Relaxed crystal structures

Ag2HgSnTe2Se2 (C2), relaxed in r2SCAN+rVV10:
{"group": "C2", "cell": {"a": 13.912, "b": 6.209, "c": 6.188, "beta": 115.49}, "sites": [["Ag", "4c", 0.248, 0, 0.2865], ["Hg", "2a", 0, 0.5561, 0], ["Sn", "2b", 0, 0.0571, 0.5], ["Te", "4c", 0.1367, 0.7865, 0.861], ["Se", "4c", 0.1193, 0.2726, 0.3583]]}

Ag2HgSnTe2Se2 (C2), relaxed in r2SCAN+rVV10:
{"group": "C2", "cell": {"a": 8.944, "b": 12.278, "c": 6.221, "beta": 134.61}, "sites": [["Ag", "2a", 0, 0, 0], ["Ag", "2b", 0, 0.7855, 0.5], ["Hg", "2b", 0, 0.2576, 0.5], ["Sn", "2a", 0, 0.5068, 0], ["Te", "4c", 0.2606, 0.136, 0.0279], ["Se", "4c", 0.7363, 0.8887, 0.481]]}

HgCdTe2 (I-42d), relaxed in r2SCAN+rVV10:
{"group": "I-42d", "cell": {"a": 6.517, "c": 13.056}, "sites": [["Hg", "4a", 0, 0, 0], ["Cd", "4b", 0, 0, 0.5], ["Te", "8d", 0.251, 0.25, 0.125]]}

Hg3Te2Se (Imm2), relaxed in r2SCAN+rVV10:
{"group": "Imm2", "cell": {"a": 4.53, "b": 13.592, "c": 6.381}, "sites": [["Hg", "2a", 0, 0, 0], ["Hg", "4d", 0, 0.3414, 0.0251], ["Te", "4d", 0, 0.166, 0.2644], ["Se", "2b", 0, 0.5, 0.2698]]}

Hg2BeTe3 (Imm2), relaxed in r2SCAN+rVV10:
{"group": "Imm2", "cell": {"a": 4.354, "b": 13.112, "c": 6.304}, "sites": [["Hg", "4d", 0, 0.16, 0.26], ["Be", "2b", 0, 0.5, 0.2615], ["Te", "2a", 0, 0, 0.9642], ["Te", "4d", 0, 0.3481, 0.0419]]}
